Relaxed structures from a DFT study of these cases:
- Cu (Fm-3m)
- pseudomorphic Cu on Co(0001)

They can include metastable forms and reference structures, such as a clean host or a free molecule. Learned potentials proposed many of the starting structures, and made any amorphous part.

A clean slab (Co8, net moment 14.1 μB), relaxed in r2SCAN+rVV10 with the first 2 atoms held:
8
Lattice="2.4639 0 0 1.232 2.1338 0 0 0 36" pbc="T T F"
Co 0 0 2
Co 2.464 1.423 4.003
Co 0 0 6.061
Co 2.464 1.423 8.02
Co 0 0 10.088
Co 2.464 1.423 12.045
Co 0 0 14.113
Co 2.464 1.423 16.035

Whole layers (Co8Cu, net moment 14 μB), relaxed in r2SCAN+rVV10 with the first 2 atoms held:
9
Lattice="2.4639 0 0 1.232 2.1338 0 0 0 36" pbc="T T F"
Co 0 0 2
Co 2.464 1.423 4.003
Co 2.463 0.001 6.062
Co 2.462 1.423 8.022
Co 2.462 0.001 10.087
Co 2.462 1.424 12.045
Co 2.462 0.001 14.111
Co 2.461 1.424 16.051
Cu 1.233 2.133 18.15

Whole layers (Co8Cu, net moment 14 μB), relaxed in r2SCAN+rVV10 with the first 2 atoms held:
9
Lattice="2.4639 0 0 1.232 2.1338 0 0 0 36" pbc="T T F"
Co 0 0 2
Co 2.464 1.423 4.003
Co 2.464 0.001 6.061
Co 2.464 1.424 8.021
Co 2.464 0.002 10.085
Co 2.464 1.425 12.043
Co 2.464 0.003 14.107
Co 2.464 1.426 16.055
Cu 1.232 0.715 18.15

A clean slab (Co8, net moment 12.9 μB), relaxed in PBEsol with the first 2 atoms held:
8
Lattice="2.4567 0 0 1.2284 2.1276 0 0 0 35.8949" pbc="T T F"
Co 0 0 1.994
Co 2.457 1.418 3.992
Co 0 0 5.995
Co 2.457 1.418 7.964
Co 0 0 9.958
Co 2.457 1.418 11.925
Co 0 0 13.939
Co 2.457 1.418 15.866

Whole layers (Co8Cu, net moment 12.7 μB), relaxed in PBEsol with the first 2 atoms held:
9
Lattice="2.4567 0 0 1.2284 2.1276 0 0 0 35.8949" pbc="T T F"
Co 0 0 1.994
Co 2.457 1.418 3.992
Co 2.457 0.001 5.994
Co 2.457 1.42 7.968
Co 2.457 0.002 9.957
Co 2.457 1.421 11.932
Co 2.457 0.003 13.933
Co 2.457 1.421 15.874
Cu 1.228 0.712 17.952

A clean slab (Co8, net moment 13.1 μB), relaxed in rev-vdW-DF2 with the first 2 atoms held:
8
Lattice="2.4786 0 0 1.2393 2.1465 0 0 0 36.2149" pbc="T T F"
Co 0 0 2.012
Co 2.479 1.431 4.027
Co 0 0 6.051
Co 2.479 1.431 8.038
Co 0 0 10.052
Co 2.479 1.431 12.037
Co 0 0 14.071
Co 2.479 1.431 16.017

Whole layers (Co8Cu, net moment 12.8 μB), relaxed in rev-vdW-DF2 with the first 2 atoms held:
9
Lattice="2.4786 0 0 1.2393 2.1465 0 0 0 36.2149" pbc="T T F"
Co 0 0 2.012
Co 2.479 1.431 4.027
Co 0 0 6.049
Co 2.479 1.432 8.039
Co 2.479 0.001 10.049
Co 2.479 1.432 12.04
Co 2.479 0.001 14.061
Co 2.479 1.432 16.018
Cu 1.239 0.717 18.129

A clean slab (Co8, net moment 13.5 μB), relaxed in RPBE with the first 2 atoms held:
8
Lattice="2.5156 0 0 1.2578 2.1786 0 0 0 36.7553" pbc="T T F"
Co 0 0 2.042
Co 2.516 1.452 4.087
Co 0 0 6.152
Co 2.516 1.452 8.17
Co 0 0 10.228
Co 2.516 1.452 12.243
Co 0 0 14.32
Co 2.516 1.452 16.29

Whole layers (Co8Cu, net moment 13.4 μB), relaxed in RPBE with the first 2 atoms held:
9
Lattice="2.5156 0 0 1.2578 2.1786 0 0 0 36.7553" pbc="T T F"
Co 0 0 2.042
Co 2.516 1.452 4.087
Co 1.258 2.178 6.151
Co 2.516 1.45 8.171
Co 1.258 2.176 10.226
Co 2.516 1.449 12.244
Co 1.258 2.174 14.309
Co 2.516 1.448 16.297
Cu 1.258 0.721 18.453

Whole layers (Co8Cu2, net moment 14.1 μB), relaxed in r2SCAN+rVV10 with the first 2 atoms held:
10
Lattice="2.4639 0 0 1.232 2.1338 0 0 0 36" pbc="T T F"
Co 0 0 2
Co 2.464 1.423 4.003
Co 2.464 0.01 6.062
Co 2.464 1.435 8.023
Co 2.464 0.02 10.088
Co 2.463 1.444 12.046
Co 2.463 0.028 14.117
Co 2.463 1.451 16.073
Cu 1.231 0.744 18.174
Cu 2.463 1.457 20.25

Whole layers (Co8Cu2, net moment 14.1 μB), relaxed in r2SCAN+rVV10 with the first 2 atoms held:
10
Lattice="2.4639 0 0 1.232 2.1338 0 0 0 36" pbc="T T F"
Co 0 0 2
Co 2.464 1.423 4.003
Co 2.464 0.004 6.062
Co 2.464 1.428 8.023
Co 2.464 0.009 10.088
Co 2.464 1.433 12.046
Co 2.464 0.013 14.118
Co 2.464 1.436 16.073
Cu 1.232 0.726 18.17
Cu 2.464 0.016 20.24

Whole layers (Co8Cu2, net moment 12.7 μB), relaxed in PBEsol with the first 2 atoms held:
10
Lattice="2.4567 0 0 1.2284 2.1276 0 0 0 35.8949" pbc="T T F"
Co 0 0 1.994
Co 2.457 1.418 3.992
Co 0 0 5.994
Co 2.457 1.418 7.968
Co 1.228 2.127 9.958
Co 2.457 1.417 11.933
Co 1.228 2.126 13.933
Co 2.457 1.416 15.878
Cu 1.228 0.705 17.963
Cu 1.228 2.122 20.043

Whole layers (Co8Cu2, net moment 12.8 μB), relaxed in rev-vdW-DF2 with the first 2 atoms held:
10
Lattice="2.4786 0 0 1.2393 2.1465 0 0 0 36.2149" pbc="T T F"
Co 0 0 2.012
Co 2.479 1.431 4.027
Co 0 0 6.049
Co 2.479 1.431 8.04
Co 0 0 10.05
Co 2.479 1.431 12.041
Co 1.239 2.146 14.06
Co 2.479 1.43 16.021
Cu 1.239 0.713 18.13
Cu 1.239 2.143 20.245

Whole layers (Co8Cu2, net moment 13.4 μB), relaxed in RPBE with the first 2 atoms held:
10
Lattice="2.5156 0 0 1.2578 2.1786 0 0 0 36.7553" pbc="T T F"
Co 0 0 2.042
Co 2.516 1.452 4.087
Co 2.516 0.001 6.15
Co 2.516 1.453 8.17
Co 2.516 0.001 10.223
Co 2.516 1.453 12.241
Co 2.516 0.001 14.306
Co 2.516 1.453 16.298
Cu 1.258 0.726 18.453
Cu 1.258 2.178 20.603

Whole layers (Co8Cu3, net moment 14 μB), relaxed in r2SCAN+rVV10 with the first 2 atoms held:
11
Lattice="2.4639 0 0 1.232 2.1338 0 0 0 36" pbc="T T F"
Co 0 0 2
Co 2.464 1.423 4.003
Co 2.463 0.007 6.06
Co 2.463 1.431 8.019
Co 2.462 0.014 10.08
Co 2.462 1.438 12.037
Co 2.461 0.021 14.105
Co 2.461 1.445 16.058
Cu 1.228 0.737 18.162
Cu 2.46 0.029 20.247
Cu 1.228 0.742 22.329

Whole layers (Co8Cu3, net moment 14 μB), relaxed in r2SCAN+rVV10 with the first 2 atoms held:
11
Lattice="2.4639 0 0 1.232 2.1338 0 0 0 36" pbc="T T F"
Co 0 0 2
Co 2.464 1.423 4.003
Co 1.232 2.127 6.06
Co 2.464 1.414 8.02
Co 1.232 2.12 10.081
Co 2.464 1.407 12.038
Co 1.232 2.114 14.107
Co 2.464 1.401 16.059
Cu 1.232 0.686 18.165
Cu 1.232 2.107 20.246
Cu 2.464 1.395 22.322

Whole layers (Co8Cu3, net moment 12.8 μB), relaxed in PBEsol with the first 2 atoms held:
11
Lattice="2.4567 0 0 1.2284 2.1276 0 0 0 35.8949" pbc="T T F"
Co 0 0 1.994
Co 2.457 1.418 3.992
Co 1.228 2.124 5.995
Co 2.457 1.412 7.969
Co 1.228 2.118 9.959
Co 2.457 1.406 11.933
Co 1.228 2.112 13.935
Co 2.457 1.4 15.881
Cu 1.228 0.683 17.972
Cu 1.228 2.095 20.058
Cu 2.457 1.383 22.14

Whole layers (Co8Cu3, net moment 12.9 μB), relaxed in rev-vdW-DF2 with the first 2 atoms held:
11
Lattice="2.4786 0 0 1.2393 2.1465 0 0 0 36.2149" pbc="T T F"
Co 0 0 2.012
Co 2.479 1.431 4.027
Co 0 0 6.05
Co 2.479 1.431 8.041
Co 1.239 2.146 10.051
Co 2.479 1.43 12.042
Co 1.239 2.146 14.063
Co 2.479 1.43 16.026
Cu 1.239 0.715 18.144
Cu 1.239 2.146 20.262
Cu 2.479 1.43 22.381

Whole layers (Co8Cu3, net moment 13.4 μB), relaxed in RPBE with the first 2 atoms held:
11
Lattice="2.5156 0 0 1.2578 2.1786 0 0 0 36.7553" pbc="T T F"
Co 0 0 2.042
Co 2.516 1.452 4.087
Co 2.516 0.006 6.151
Co 2.516 1.462 8.172
Co 2.516 0.014 10.226
Co 2.516 1.469 12.244
Co 2.516 0.02 14.311
Co 2.516 1.474 16.305
Cu 1.258 0.751 18.467
Cu 2.516 0.026 20.624
Cu 2.516 1.477 22.784

Whole layers (Co8Cu, net moment 14.1 μB), relaxed in r2SCAN+rVV10 with the first 2 atoms held:
9
Lattice="2.4639 0 0 1.232 2.1338 0 0 0 36" pbc="T T F"
Co 0 0 2
Co 2.464 1.423 4.003
Co 0 0 6.02
Co 2.464 1.422 8.037
Co 1.233 2.133 10.017
Co 2.465 1.422 12.076
Co 1.233 2.133 14.029
Cu 2.465 1.422 16.136
Co 1.233 2.133 18.232

Whole layers (Co8Cu, net moment 14.1 μB), relaxed in r2SCAN+rVV10 with the first 2 atoms held:
9
Lattice="2.4639 0 0 1.232 2.1338 0 0 0 36" pbc="T T F"
Co 0 0 2
Co 2.464 1.423 4.003
Co 2.464 0.004 6.02
Co 2.464 1.43 8.037
Co 2.464 0.009 10.017
Co 2.464 1.435 12.077
Co 2.464 0.013 14.029
Cu 2.464 1.436 16.132
Co 1.232 0.724 18.226

Whole layers (Co8Cu, net moment 12.8 μB), relaxed in PBEsol with the first 2 atoms held:
9
Lattice="2.4567 0 0 1.2284 2.1276 0 0 0 35.8949" pbc="T T F"
Co 0 0 1.994
Co 2.457 1.418 3.992
Co 1.228 2.126 5.994
Co 2.457 1.415 7.97
Co 1.228 2.124 9.947
Co 2.457 1.414 11.947
Co 1.228 2.122 13.895
Cu 2.457 1.413 15.982
Co 1.228 0.704 18.044

Whole layers (Co8Cu, net moment 12.9 μB), relaxed in rev-vdW-DF2 with the first 2 atoms held:
9
Lattice="2.4786 0 0 1.2393 2.1465 0 0 0 36.2149" pbc="T T F"
Co 0 0 2.012
Co 2.479 1.431 4.027
Co 1.239 2.146 6.047
Co 2.479 1.431 8.041
Co 2.479 0.001 10.035
Co 2.479 1.432 12.054
Co 2.479 0.001 14.019
Cu 2.479 1.432 16.132
Co 1.239 0.717 18.225

Whole layers (Co8Cu, net moment 13.4 μB), relaxed in RPBE with the first 2 atoms held:
9
Lattice="2.5156 0 0 1.2578 2.1786 0 0 0 36.7553" pbc="T T F"
Co 0 0 2.042
Co 2.516 1.452 4.087
Co 1.258 2.176 6.143
Co 2.516 1.447 8.176
Co 1.258 2.172 10.205
Co 2.516 1.443 12.267
Co 1.258 2.168 14.263
Cu 2.516 1.44 16.421
Co 1.258 0.713 18.554
